Relaxed surfaces of SrPdO3 (Pnma)

Miller indices refer to the conventional cell with roughly a = 6.7 Å, b = 3.2 Å, c = 11.5 Å. A slab's termination, or an adsorbate's site, needn't be the most stable one. Unless it was free, the lattice is the bulk crystal's, which may come from another functional.

A (210) slab (60 O, 20 Pd and 20 Sr atoms), relaxed in r2SCAN+rVV10:
100
Lattice="9.2452 0 0 0 11.5239 0 0 0 26.5483" pbc="T T F"
Sr 4.915 7.874 7.744
Sr 0.292 9.412 7.744
O 7.342 8.182 7.87
O 2.719 9.104 7.87
O 0.492 6.896 8.217
O 5.115 10.39 8.217
O 3.119 5.814 8.426
O 7.741 11.472 8.426
Pd 7.884 6.462 8.592
Pd 3.262 10.823 8.592
Pd 5.998 0.544 8.926
Pd 1.375 5.218 8.926
O 5.934 5.882 8.879
O 1.311 11.404 8.879
O 3.994 1.133 9.206
O 8.616 4.629 9.206
Sr 0.002 2.027 9.349
Sr 4.625 3.735 9.349
O 6.72 2.288 9.388
O 2.097 3.474 9.388
Sr 2.582 7.762 10.012
Sr 7.204 9.524 10.012
O 5.054 8.178 10.187
O 0.431 9.108 10.187
O 7.612 6.901 10.509
O 2.99 10.385 10.509
O 5.614 0.021 10.792
O 0.992 5.741 10.792
Pd 5.657 6.419 10.801
Pd 1.034 10.867 10.801
Pd 3.75 0.673 11.166
Pd 8.373 5.089 11.166
O 3.79 5.81 11.186
O 8.413 11.475 11.186
O 1.792 1.16 11.474
O 6.414 4.602 11.474
O 4.449 2.419 11.674
O 9.072 3.343 11.674
Sr 6.959 2.024 11.842
Sr 2.337 3.738 11.842
Sr 0.354 7.805 12.375
Sr 4.977 9.481 12.375
O 2.84 8.171 12.515
O 7.462 9.115 12.515
O 5.452 6.913 12.782
O 0.829 10.373 12.782
O 3.449 0.044 13.088
O 8.072 5.718 13.088
Pd 3.495 6.419 13.096
Pd 8.118 10.867 13.096
Pd 1.563 0.657 13.452
Pd 6.185 5.105 13.452
O 1.608 5.806 13.46
O 6.231 11.48 13.46
O 8.851 1.151 13.766
O 4.228 4.611 13.766
O 2.218 2.409 14.033
O 6.841 3.353 14.033
Sr 4.704 2.043 14.173
Sr 0.081 3.719 14.173
Sr 7.344 7.786 14.706
Sr 2.721 9.5 14.706
O 0.608 8.181 14.874
O 5.231 9.105 14.874
O 3.266 6.922 15.074
O 7.889 10.364 15.074
O 1.268 0.049 15.363
O 5.89 5.713 15.363
Pd 1.308 6.435 15.383
Pd 5.931 10.851 15.383
Pd 8.646 0.657 15.747
Pd 4.024 5.105 15.747
O 8.689 5.783 15.756
O 4.066 11.503 15.756
O 6.691 1.139 16.039
O 2.068 4.623 16.039
O 0.004 2.416 16.361
O 4.627 3.346 16.361
Sr 2.476 2 16.536
Sr 7.099 3.762 16.536
Sr 5.055 7.789 17.199
O 7.583 8.05 17.161
O 2.96 9.236 17.161
Sr 0.433 9.497 17.199
O 1.064 6.895 17.342
O 5.687 10.391 17.342
Pd 8.305 6.306 17.622
Pd 3.683 10.98 17.622
O 8.369 0.12 17.669
O 3.747 5.642 17.669
Pd 6.419 0.7 17.957
Pd 1.796 5.062 17.957
O 1.939 0.052 18.122
O 6.562 5.71 18.122
O 4.566 1.134 18.331
O 9.188 4.628 18.331
O 6.962 2.42 18.678
O 2.339 3.342 18.678
Sr 0.143 2.112 18.805
Sr 4.765 3.65 18.805

A (101) slab (24 O, 8 Pd and 8 Sr atoms), relaxed in r2SCAN+rVV10:
40
Lattice="3.1908 0 0 0 13.3248 0 0 0 27.0148" pbc="T T F"
O 0.798 12.84 7.853
Sr 2.393 1.184 8.355
O 2.393 3.729 8.614
O 2.393 10.457 8.781
Pd 0.798 11.627 9.335
Sr 0.798 8.624 9.491
Pd 0.798 3.878 9.842
O 0.798 6.029 9.865
O 0.798 1.938 10.107
O 2.393 12.643 10.137
O 2.393 4.094 11.132
Pd 2.393 6.114 11.167
O 2.393 8.095 11.178
O 0.798 10.552 11.167
Pd 2.393 11.605 11.911
Sr 2.393 1.477 12.005
O 0.798 6.097 12.432
O 0.798 12.704 12.53
Sr 0.798 8.68 13.087
O 0.798 2.771 13.443
O 2.393 10.554 13.572
Sr 2.393 4.645 13.928
O 2.393 0.621 14.485
O 2.393 7.228 14.583
Sr 0.798 11.847 15.01
Pd 0.798 1.72 15.104
O 2.393 2.773 15.847
O 0.798 5.23 15.837
Pd 0.798 7.211 15.848
O 0.798 9.231 15.883
O 0.798 0.682 16.878
O 2.393 11.387 16.908
O 2.393 7.295 17.149
Pd 2.393 9.447 17.173
Sr 2.393 4.701 17.524
Pd 2.393 1.697 17.68
O 0.798 2.868 18.234
O 0.798 9.595 18.401
Sr 0.798 12.141 18.659
O 2.393 0.485 19.162

A (001) slab (12 O, 4 Pd and 4 Sr atoms), relaxed in r2SCAN+rVV10:
20
Lattice="3.1908 0 0 0 6.6895 0 0 0 26.8646" pbc="T T F"
O 2.393 4.458 7.873
Pd 0.798 5.56 8.439
O 2.393 0.067 8.896
Sr 2.393 2.69 9.676
O 0.798 4.611 10.133
O 0.798 1.372 11.044
Sr 2.393 6.13 11.398
O 2.393 3.426 12.273
Pd 0.798 2.248 12.791
O 2.393 1.154 13.407
O 0.798 5.535 13.457
Pd 2.393 4.442 14.073
O 0.798 3.264 14.591
Sr 0.798 0.56 15.467
O 2.393 5.317 15.821
O 2.393 2.079 16.732
Sr 0.798 3.999 17.188
O 0.798 6.623 17.968
Pd 2.393 1.13 18.426
O 0.798 2.231 18.992

A (112) slab (48 O, 16 Pd and 16 Sr atoms), relaxed in r2SCAN+rVV10:
80
Lattice="7.4115 0 0 2.7474 12.8833 0 0 0 25.5143" pbc="T T F"
O 6.459 12.681 7.667
O 3.604 7.763 7.839
O 1.245 2.661 7.937
Pd 2.534 9.244 7.917
O 6.245 1.117 8.006
Sr 1.362 0.203 8.146
O 2.546 11.053 8.127
Sr 7.143 6.392 8.841
O 8.398 8.514 8.804
Sr 6.959 10.588 8.841
Pd 4.512 1.062 8.859
Pd 7.138 2.578 9.068
O 4.933 5.591 9.193
Sr 2.997 4.039 9.301
O 5.724 8.346 9.256
Pd 4.074 7.323 9.693
O 2.736 1.306 9.935
O 7.894 4.154 9.987
O 5.29 2.576 10.058
O 2.276 6.392 10.239
O 5.055 11.465 10.159
O 3.177 8.997 10.365
O 7.59 12.737 10.393
O 7.393 1.223 10.486
Pd 8.823 8.209 10.747
Sr 2.701 11.444 10.857
O 8.062 9.992 11.113
O 7.119 7.22 11.334
Sr 5.93 4.861 11.419
Pd 5.799 12.822 11.371
Sr 5.635 9.312 11.534
Pd 5.721 1.304 11.595
O 3.481 4.233 11.734
O 4.391 6.904 11.66
Sr 1.531 2.687 11.932
Pd 2.701 5.966 12.213
O 1.364 0.069 12.454
O 3.953 1.35 12.596
O 6.516 2.697 12.673
O 1.812 7.777 12.676
O 8.347 5.106 12.838
O 3.643 10.187 12.841
O 6.206 11.533 12.919
O 8.795 12.815 13.06
Pd 7.458 6.918 13.301
Sr 8.628 10.196 13.582
O 6.678 8.651 13.78
O 5.768 5.98 13.854
Pd 4.438 11.579 13.92
Sr 4.524 3.571 13.98
Pd 4.36 0.061 14.143
Sr 4.229 8.023 14.095
O 3.039 5.663 14.18
O 2.097 2.891 14.402
Sr 7.458 1.439 14.657
Pd 1.336 4.675 14.767
O 2.766 11.661 15.028
O 2.569 0.146 15.121
O 6.982 3.886 15.149
O 7.883 6.492 15.276
O 5.104 1.419 15.355
O 2.265 8.729 15.527
O 4.869 10.307 15.456
O 7.423 11.577 15.579
Pd 6.085 5.56 15.821
Sr 7.162 8.844 16.213
O 4.435 4.537 16.258
O 5.226 7.292 16.322
Pd 3.021 10.305 16.446
Sr 3.2 2.295 16.674
O 1.761 4.369 16.71
Sr 3.015 6.492 16.673
Pd 5.647 11.821 16.655
O 7.613 1.83 17.388
Sr 8.797 12.68 17.369
O 3.914 11.766 17.509
Pd 7.624 3.64 17.597
O 8.914 10.222 17.577
O 6.554 5.121 17.675
O 3.7 0.202 17.847

A (211) slab (60 O, 20 Pd and 20 Sr atoms), relaxed in r2SCAN+rVV10:
100
Lattice="9.2452 0 0 2.2025 11.7529 0 0 0 27.1366" pbc="T T F"
O 2.863 0.948 7.73
Pd 1.19 1.488 8.411
Sr 9.397 8.798 8.524
O 8.513 2.026 8.697
O 2.578 9.106 8.743
Sr 4.869 10.303 8.707
O 7.529 6.607 8.83
O 4.935 7.724 8.822
O 7.231 9.9 8.936
Sr 4.41 2.765 9.115
O 1.934 3.108 9.104
Pd 3.079 7.265 9.126
Pd 5.784 5.939 9.206
O 6.478 4.128 9.343
O 10.372 6.638 9.287
Sr 8.996 4.439 9.353
O 3.772 5.324 9.373
O 9.543 11.214 9.456
Pd 7.698 11.488 9.934
O 0.722 0.49 9.985
O 3.543 0.31 10.369
Pd 8.12 1.069 10.411
Sr 7.023 8.231 10.759
O 6.149 1.486 10.868
O 9.497 8.634 11.002
O 5.405 6.099 11.139
O 2.792 7.315 11.092
Sr 2.39 10.003 11.085
O 4.868 9.551 11.162
Pd 10.082 6.785 11.274
O 8.844 2.654 11.353
Pd 3.534 5.401 11.384
Sr 2.088 2.243 11.487
O 4.212 3.581 11.545
O 8.215 6.104 11.528
O 1.58 4.865 11.583
Sr 6.759 3.928 11.797
O 7.411 10.728 11.758
Pd 5.462 11.141 12.136
O 7.815 0.068 12.213
O 3.582 11.66 12.643
Pd 5.952 0.62 12.734
Sr 4.778 7.84 13.065
O 3.987 1.04 13.157
O 9.866 6.879 13.312
O 7.271 8.171 13.286
O 3.229 5.639 13.388
Sr 9.424 9.526 13.412
Pd 7.909 6.333 13.518
O 2.644 9.096 13.473
Pd 1.336 4.967 13.619
Sr 9.066 1.774 13.725
O 6.601 2.204 13.664
O 6.017 5.66 13.748
O 8.625 4.421 13.824
O 1.974 3.129 13.85
O 5.259 10.259 13.98
Sr 4.467 3.46 14.072
Pd 3.293 10.679 14.403
O 7.865 11.393 14.494
O 10.676 11.231 14.924
Pd 3.783 0.159 15.001
Sr 2.486 7.371 15.34
O 1.834 0.571 15.379
O 1.03 5.196 15.609
O 7.665 6.434 15.553
O 5.033 7.719 15.592
Sr 7.157 9.057 15.65
Pd 5.712 5.898 15.752
O 9.647 8.645 15.783
Pd 8.408 4.514 15.863
O 4.378 1.748 15.975
O 6.453 3.984 16.045
O 3.84 5.201 15.998
Sr 6.855 1.296 16.051
O 8.993 2.665 16.135
O 3.096 9.814 16.269
Sr 2.222 3.068 16.378
Pd 10.37 10.23 16.726
O 5.702 10.99 16.768
O 8.523 10.81 17.151
Pd 3.749 11.564 17.203
O 8.947 0.085 17.68
O 5.474 5.975 17.763
Sr 9.494 6.861 17.784
O 2.768 7.171 17.793
O 8.118 4.661 17.85
Pd 3.461 5.36 17.93
Pd 6.166 4.034 18.011
O 7.311 8.192 18.033
Sr 4.835 8.534 18.022
O 2.014 1.4 18.201
O 4.311 3.576 18.314
O 1.716 4.693 18.307
Sr 4.376 0.997 18.43
O 6.667 2.193 18.393
O 9.978 9.274 18.44
Sr 9.094 2.502 18.613
Pd 8.056 9.812 18.726
O 6.382 10.352 19.407

A (310) slab (72 O, 24 Pd and 24 Sr atoms), relaxed in r2SCAN+rVV10:
120
Lattice="11.5239 0 0 0 11.6782 0 0 0 27.784" pbc="T T F"
O 8.286 10.682 7.809
Sr 9.161 8.419 7.989
O 5.958 0.697 8.469
O 6.83 8.508 8.481
Pd 6.52 10.468 8.529
O 9.043 6.152 8.645
Sr 7.841 3.986 8.907
O 5.842 5.974 9.255
O 11.364 7.93 9.255
O 4.58 9.817 9.267
O 10.401 3.995 9.446
Pd 10.807 5.875 9.409
Pd 5.229 7.774 9.396
O 8.214 1.773 9.69
Sr 2.16 8.839 9.803
Sr 9.552 11.443 9.758
O 3.537 7.049 10.111
O 11.486 1.487 10.184
O 1.124 5.317 10.185
Pd 6.415 1.324 10.271
Pd 0.539 3.303 10.327
O 5.875 3.252 10.266
O 9.104 8.963 10.405
O 6.89 11.016 10.376
Sr 3.766 4.641 10.484
Sr 7.751 6.746 10.734
O 2.278 2.717 10.963
O 4.575 0.706 11.078
O 5.732 8.514 11.148
Pd 10.86 8.507 11.122
Pd 5.075 10.42 11.141
O 11.507 10.402 11.081
O 10.383 6.544 11.253
O 8.176 4.4 11.382
Sr 1.991 0.352 11.462
Sr 9.497 2.292 11.696
O 3.312 9.841 11.766
O 1.17 7.883 11.951
Pd 6.43 3.896 12.106
O 0.009 4.026 12.082
O 5.821 5.826 12.128
Pd 0.662 5.918 12.064
O 6.895 1.93 12.206
O 9.123 11.556 12.26
Sr 3.8 7.356 12.54
Sr 7.797 9.436 12.53
O 2.395 5.325 12.734
O 4.61 3.336 12.936
Pd 5.089 1.332 12.959
O 11.486 1.323 13
O 10.394 9.095 13.028
O 5.709 11.088 12.966
Pd 10.885 11.077 12.957
O 8.173 7.026 13.212
Sr 2.007 2.924 13.432
Sr 9.467 4.905 13.532
O 3.315 0.8 13.607
O 1.162 10.495 13.776
Pd 6.434 6.48 13.932
O 0.053 6.587 13.886
O 5.815 8.406 13.898
Pd 0.672 8.514 13.852
O 6.924 4.498 14.008
O 9.077 2.515 14.177
Sr 3.705 10.088 14.252
Sr 7.769 0.391 14.352
O 2.411 7.968 14.572
O 5.724 1.992 14.784
Pd 10.851 1.983 14.825
Pd 5.123 3.916 14.827
O 11.471 3.906 14.818
O 4.632 5.898 14.756
O 10.372 11.657 14.848
O 8.157 9.668 15.05
Sr 9.562 7.637 15.244
Sr 2.035 5.557 15.254
O 3.361 3.438 15.524
O 1.133 1.385 15.578
Pd 6.424 9.076 15.72
O 0.059 9.167 15.656
O 5.771 10.968 15.702
Pd 0.668 11.098 15.678
O 6.932 7.11 15.833
O 9.074 5.152 16.019
Sr 3.735 1.023 16.088
Sr 7.752 2.963 16.322
O 2.414 10.593 16.402
O 4.621 8.449 16.531
Pd 10.837 4.574 16.643
O 11.494 6.479 16.637
O 10.337 2.61 16.706
O 5.745 4.591 16.703
Pd 5.098 6.486 16.662
O 8.04 0.598 16.821
Sr 1.989 8.247 17.05
Sr 9.528 10.352 17.3
O 1.128 3.978 17.408
O 3.342 6.03 17.379
Pd 6.301 0.012 17.457
O 0.113 0.063 17.518
Pd 0.653 1.991 17.513
O 5.724 1.828 17.6
O 6.886 9.676 17.599
O 9.299 7.944 17.673
Sr 3.791 3.55 18.026
Sr 7.922 6.154 17.981
O 2.453 1.542 18.094
O 4.639 10.998 18.339
Pd 10.991 7.219 18.388
Pd 5.045 9.118 18.375
O 10.342 5.177 18.517
O 5.602 7.064 18.529
O 0.08 9.02 18.529
Sr 2.079 11.007 18.877
O 3.281 8.841 19.139
O 0.196 2.618 19.315
Pd 0.759 4.525 19.255
O 1.068 6.485 19.303
Sr 3.399 6.574 19.795
O 2.524 4.311 19.976

A (213) slab (72 O, 24 Pd and 24 Sr atoms), relaxed in r2SCAN+rVV10:
120
Lattice="9.2452 0 0 -2.6377 13.4452 0 0 0 29.1153" pbc="T T F"
O 7.108 1 7.481
Pd 7.072 10.097 8.506
O -1.253 8.522 8.595
Sr 4.641 12.329 8.845
O 0.215 1.559 8.897
O 5.257 9.655 8.85
O -1.918 11.875 8.896
Pd 7.575 1.942 8.955
O 2.806 2.637 9.493
Sr 2.656 0.174 9.555
Sr 6.901 4.902 9.61
O 2.358 12.841 9.622
O 5.894 2.203 9.886
O -0.488 6.114 10.067
Pd 1.059 2.781 10.199
Sr 1.801 6.6 10.34
O 5.933 7.145 10.409
Pd -1.324 7.905 10.464
O 8.294 3.043 10.649
O 0.49 8.669 10.591
O 3.279 8.446 10.801
Pd 5.185 9.104 10.757
Sr 2.149 10.667 10.834
O 7.432 0.196 10.854
O 7.07 9.621 11.01
Pd 5.52 0.628 11.109
O 4.649 10.951 11.091
Sr 4.263 3.533 11.445
O 1.79 4.142 11.43
O 0.764 1.345 11.516
O 0.05 11.852 11.555
Sr -2.378 12.132 11.629
O 3.585 1.04 11.712
O 6.39 4.827 11.946
Pd 8.119 1.604 12.13
O 3.772 6.054 12.343
Sr -0.29 5.104 12.41
Pd 5.742 6.636 12.363
O 7.638 7.322 12.395
O 2.586 12.665 12.548
O 6.166 1.84 12.647
O 5.007 8.529 12.698
O 1.154 7.249 12.842
Pd 3.05 7.966 12.764
Sr -0.071 9.544 12.826
Pd 0.643 12.988 13.048
O 2.44 9.781 13.165
O 7.876 0.14 13.496
Sr 2.029 2.453 13.458
O -0.462 2.867 13.501
O 7.066 10.635 13.628
Sr 4.588 11.009 13.645
O -1.26 13.326 13.676
O 4.179 3.655 13.93
Pd 5.961 0.42 14.091
Sr 6.674 3.919 14.339
Pd 3.536 5.465 14.325
O 5.429 6.193 14.316
O 1.566 4.887 14.4
O 0.408 11.564 14.503
O 3.997 0.692 14.612
O 2.839 7.369 14.715
O -1.024 6.062 14.799
Pd 0.869 6.791 14.791
Sr 6.976 8.336 14.776
Pd -1.556 11.836 15.024
O 0.226 8.601 15.185
O 3.027 12.375 15.439
Sr -0.183 1.246 15.47
O 6.585 1.621 15.487
O 4.867 9.389 15.614
O 5.774 12.116 15.62
Sr 2.376 9.803 15.658
O 1.965 2.475 15.95
Pd 1.125 12.713 16.067
Sr 4.476 2.712 16.289
O 3.251 5.007 16.273
O -0.602 3.727 16.417
Pd 1.355 4.29 16.351
O -1.761 10.416 16.469
O -0.819 13.036 16.567
O 6.012 4.934 16.72
Sr 4.695 7.152 16.705
Pd 7.908 5.62 16.752
O 0.633 6.202 16.773
Pd 5.532 10.652 16.985
O 7.26 7.429 17.169
O 0.82 11.216 17.403
Sr 6.783 0.123 17.486
O 4.355 0.404 17.56
O 3.642 10.911 17.599
O 2.615 8.114 17.686
Sr 0.142 8.723 17.67
O -0.244 1.304 18.025
Pd -1.115 11.628 18.006
O 6.581 2.635 18.106
Sr 2.257 1.589 18.282
O 1.126 3.81 18.315
O 6.218 12.06 18.261
Pd 8.465 3.152 18.359
O 3.915 3.587 18.525
O 5.356 9.213 18.466
Pd 5.729 4.35 18.651
O 7.717 5.111 18.706
Sr 2.604 5.656 18.776
Pd 3.346 9.475 18.916
O 4.893 6.141 19.048
O -1.489 10.053 19.229
Sr 6.75 7.354 19.506
O -0.59 12.861 19.493
O 1.599 9.618 19.623
Sr 1.749 12.082 19.56
O 6.323 0.381 20.22
Pd 6.076 10.314 20.16
O 4.19 10.697 20.218
O 8.393 2.601 20.265
Sr 6.372 13.372 20.271
O 5.658 3.734 20.52
Pd 6.578 2.159 20.61
O 6.542 11.256 21.634

A (113) slab (60 O, 20 Pd and 20 Sr atoms), relaxed in r2SCAN+rVV10:
100
Lattice="7.4115 0 0 -3.2903 14.4031 0 0 0 26.63" pbc="T T F"
O -1.499 12.734 7.621
O 2.25 6.372 8.211
Sr 1.367 8.694 8.189
O 3.619 0.839 8.287
Sr 4.832 5.935 8.342
Pd 4.494 11.813 8.34
Pd 1.687 4.56 8.458
O -0.924 7.794 8.526
O 2.685 10.758 8.561
Sr 1.276 0.555 8.652
O 3.677 3.822 8.709
O 6.007 2.078 8.795
O -0.354 4.867 8.813
O 3.505 13.401 8.786
O -0.345 10.407 8.859
Sr 1.063 12.948 8.875
O 1.135 2.872 8.973
Pd -1.798 9.302 9.376
Pd 4.255 2.017 9.632
O 3.767 8.361 9.736
Pd -0.412 3.204 10.055
O 4.65 10.965 10.113
Sr 0.051 6.651 10.526
Pd 2.866 10.108 10.45
O -0.988 13.482 10.502
O 4.99 6.042 10.833
O 1.169 9.048 10.783
O 4.764 0.421 10.859
O 2.638 1.849 10.861
Sr 3.059 4.494 10.99
O 2.091 11.795 11.093
O 5.223 3.159 11.158
O -1.613 8.64 11.229
O -0.124 1.608 11.257
Sr 4.022 13.458 11.293
O 0.535 4.366 11.397
Sr -0.326 11.223 11.364
Pd 4.125 7.627 11.602
Pd 3.042 0.208 11.94
O 2.351 6.701 12.027
O 3.202 9.336 12.322
Pd 5.641 1.551 12.363
Pd 1.422 8.427 12.697
Sr 5.986 4.959 12.898
O -2.336 11.736 12.867
Sr 1.452 2.701 13.028
O 1.402 0.087 13.135
O -0.276 7.397 13.102
O 0.231 13.033 13.199
O 3.521 4.33 13.312
O 0.6 10.073 13.318
O 3.89 1.37 13.431
O 4.397 7.006 13.528
O 2.719 14.317 13.495
Sr 2.669 11.702 13.602
Sr -1.865 9.444 13.732
O 6.458 2.667 13.763
Pd 2.699 5.976 13.933
O 0.919 5.067 14.308
Pd -1.52 12.853 14.267
O 1.77 7.702 14.603
Pd 1.079 14.195 14.69
Pd -0.004 6.777 15.028
O 3.586 10.037 15.233
Sr 0.099 0.945 15.337
Sr 4.447 3.18 15.266
O 5.734 5.763 15.401
O 4.246 12.795 15.373
O 2.03 2.608 15.537
O -1.102 11.244 15.472
Sr 1.062 9.909 15.64
O 2.952 5.355 15.847
O -0.869 8.361 15.797
O 1.483 12.554 15.769
O -0.643 13.982 15.771
O 5.109 0.921 16.128
Sr 4.07 7.752 16.104
Pd 1.255 4.296 16.18
O -0.529 3.438 16.517
Pd 4.534 11.199 16.575
O 0.354 6.042 16.894
Pd -0.134 12.387 16.998
Pd 5.919 5.102 17.254
O 2.986 11.531 17.657
O 0.617 1.002 17.844
Sr 3.058 1.455 17.755
O 4.466 3.996 17.771
O 4.475 9.536 17.817
O -1.886 12.325 17.835
O 0.444 10.581 17.921
Sr 2.845 13.848 17.978
O 1.436 3.645 18.069
O 5.045 6.609 18.104
Pd 2.434 9.843 18.172
Pd -0.373 2.59 18.29
Sr -0.711 8.468 18.288
O 0.502 13.564 18.343
Sr 2.754 5.709 18.441
O 1.871 8.032 18.419
O 5.62 1.669 19.009

A (213) slab (72 O, 24 Pd and 24 Sr atoms), relaxed in r2SCAN+rVV10:
120
Lattice="9.2452 0 0 -2.6377 13.4452 0 0 0 27.6178" pbc="T T F"
O 7.208 5.129 7.742
O 0.084 1.892 7.894
Sr 7.152 2.712 7.98
O 3.975 8.601 8.358
Sr 6.258 9.044 8.545
Pd 5.486 5.284 8.593
O 4.885 11.115 8.692
O 1.138 9.633 8.803
Pd 3.14 10.271 8.824
O 2.549 2.778 8.91
O 3.569 5.448 8.992
Sr -2.549 13.12 9.001
O -1.508 10.854 9.137
O 2.259 12.076 9.083
Pd 0.421 11.507 9.203
Pd 0.712 2.928 9.383
O -0.166 13.326 9.489
O 5.155 3.64 9.586
Sr -0.376 6.037 9.649
O 6.357 6.619 9.682
O 7.07 0.841 9.781
Sr 4.563 1.083 9.896
O 8.017 3.465 10.05
Pd 3.295 3.987 10.305
O 1.571 7.257 10.367
Sr 4.014 7.478 10.504
O -1.049 8.442 10.68
Pd 0.908 9.032 10.714
O 2.782 9.797 10.706
O 0.351 1.632 10.856
O 1.368 4.261 10.863
Sr 4.365 11.984 11.023
O 5.566 9.635 11.051
Pd -1.808 10.356 11.065
O 0.147 10.924 11.077
Pd 7.649 1.935 11.325
O 6.83 12.183 11.424
O 2.984 2.472 11.686
Sr 6.487 4.861 11.682
O 4.008 5.201 11.709
O 2.21 13.02 11.881
O 5.76 2.246 11.954
Sr -0.276 13.415 11.982
O -0.635 6.041 12.198
Pd 1.11 2.836 12.334
Sr 1.885 6.289 12.609
Pd -1.293 7.839 12.635
O 5.986 7.247 12.663
O 0.581 8.579 12.666
O 7.421 0.478 12.752
O 8.371 3.081 12.884
O 3.361 8.449 13.028
Pd 5.256 9.154 13.006
O 7.214 9.737 13.003
Sr 2.158 10.746 13.081
Pd 5.48 0.744 13.31
O 4.625 10.966 13.401
O 0.809 1.327 13.64
Sr 4.255 3.632 13.65
O 1.763 4.027 13.728
O 0.005 11.797 13.89
O 3.596 1.052 13.978
Sr 6.758 12.192 13.968
O 6.387 4.858 14.217
Pd 8.17 1.635 14.308
Sr -0.391 5.078 14.537
O 3.799 6.087 14.615
Pd 5.757 6.67 14.612
O 7.652 7.375 14.589
O 2.641 12.743 14.734
O 6.229 1.9 14.865
O 1.186 7.245 14.952
Pd 3.06 7.985 14.983
O 5.026 8.577 14.955
Sr -0.118 9.535 15.009
Pd 0.657 12.988 15.284
O 2.402 9.783 15.42
Sr 2.043 2.408 15.636
O 7.89 0.132 15.664
O -0.442 2.804 15.737
O 7.005 10.623 15.909
Sr 4.525 10.963 15.936
O -1.217 13.352 15.932
O 4.183 3.641 16.194
Pd 6.002 0.443 16.293
O 1.62 4.9 16.541
Sr 6.648 3.84 16.595
Pd 3.575 5.468 16.553
O 5.446 6.189 16.567
O 4.054 0.747 16.762
O 0.4 11.563 16.754
O -1.014 6.027 16.912
Pd 0.859 6.792 16.904
O 2.816 7.382 16.938
Sr 6.998 8.346 17.114
O 0.197 8.567 17.251
Pd -1.528 11.837 17.313
O 2.996 12.359 17.568
Sr -0.158 1.296 17.722
O 6.58 1.538 17.837
O 4.655 9.205 17.936
Sr 2.143 9.787 17.969
O 5.858 12.183 18.032
O 1.933 2.498 18.128
Pd 1.055 12.896 18.235
Pd 1.347 4.317 18.415
O -0.491 3.748 18.535
O 3.275 4.97 18.48
Sr 4.316 2.704 18.617
O -1.801 10.376 18.626
O -0.782 13.046 18.708
Pd 7.872 5.553 18.794
O 0.629 6.191 18.815
O 6.127 4.709 18.926
Pd 5.526 10.54 19.025
Sr 4.755 6.78 19.073
O 7.038 7.223 19.259
Sr 3.861 13.111 19.637
O 4.321 0.487 19.724
O 3.805 10.695 19.876

A (212) slab (60 O, 20 Pd and 20 Sr atoms), relaxed in r2SCAN+rVV10:
100
Lattice="9.2452 0 0 4.405 12.4146 0 0 0 27.2197" pbc="T T F"
O 11.618 12.25 7.671
O 0.383 0.724 8.712
Pd 7.724 0.981 9.009
Sr 6.912 4.032 9.011
Sr 11.557 10.187 9.012
O 9.712 7.965 9.11
O 2.829 1.918 9.163
O 8.786 5.384 9.233
O 7.147 9.014 9.309
Sr 11.108 5.908 9.417
O 5.978 6.482 9.401
Pd 7.981 7.21 9.367
O 4.799 10.368 9.421
O 5.807 1.616 9.547
O 3.331 7.895 9.549
Pd 5.281 8.516 9.477
Sr 7.054 11.758 9.468
O 9.44 11.278 9.835
Pd 1.125 2.156 9.877
O 8.361 2.548 10.331
O 11.867 12.398 10.706
O 1.843 3.744 10.883
Sr 4.245 3.101 10.953
Pd 5.497 0.305 11.057
O 6.398 4.472 11.3
O 7.62 7.01 11.292
Sr 9.233 9.319 11.257
Pd 5.741 6.305 11.413
O 5.028 8.233 11.446
O 0.768 1.03 11.453
O 3.786 5.758 11.49
Pd 3.063 7.733 11.542
O 3.583 0.7 11.573
O 11.736 9.598 11.569
Sr 9 4.784 11.687
O 10.421 7.035 11.69
O 7.103 10.5 11.884
Sr 4.664 10.927 11.854
Pd 8.13 1.412 12.001
O 6.159 1.733 12.438
O 9.665 11.527 12.725
Pd 7.707 11.876 13.142
Sr 2.046 2.381 13.18
O 8.79 2.81 13.201
O 4.166 3.663 13.45
O 5.426 6.213 13.421
Sr 7.012 8.472 13.446
O 7.845 0.118 13.516
Pd 3.533 5.507 13.525
O 2.835 7.46 13.564
O 10.816 4.954 13.656
Pd 10.118 6.907 13.695
O 5.805 12.297 13.704
Sr 6.638 3.942 13.774
O 8.225 6.202 13.799
O 9.485 8.752 13.77
O 4.86 9.605 14.018
Sr 11.604 10.034 14.04
Pd 5.943 0.538 14.078
O 3.985 0.888 14.495
O 7.491 10.681 14.781
Pd 5.52 11.002 15.219
O 6.547 1.915 15.336
Sr 8.987 1.487 15.366
O 3.23 5.38 15.53
Sr 4.65 7.63 15.533
O 10.068 11.714 15.647
O 1.914 2.816 15.651
Pd 10.587 4.682 15.678
O 9.865 6.657 15.729
O 8.622 4.182 15.774
Pd 7.909 6.109 15.807
O 12.882 11.385 15.767
O 6.031 5.405 15.928
O 7.253 7.943 15.92
Sr 4.417 3.095 15.963
Pd 8.153 12.109 16.163
O 11.807 8.671 16.336
Sr 9.406 9.314 16.267
O 1.783 0.017 16.514
O 5.289 9.866 16.888
Pd 12.525 10.258 17.343
O 4.21 1.137 17.385
Pd 8.369 3.899 17.742
O 10.319 4.519 17.67
O 7.843 10.798 17.672
Sr 6.597 0.656 17.751
O 8.851 2.047 17.799
O 7.672 5.933 17.819
Sr 2.542 6.507 17.803
O 6.504 3.401 17.911
Pd 5.669 5.205 17.853
O 4.864 7.031 17.987
O 3.938 4.449 18.11
O 10.821 10.496 18.056
Sr 2.094 2.228 18.207
Sr 6.738 8.383 18.209
Pd 5.927 11.434 18.211
O 13.267 11.69 18.507
O 2.032 0.164 19.549
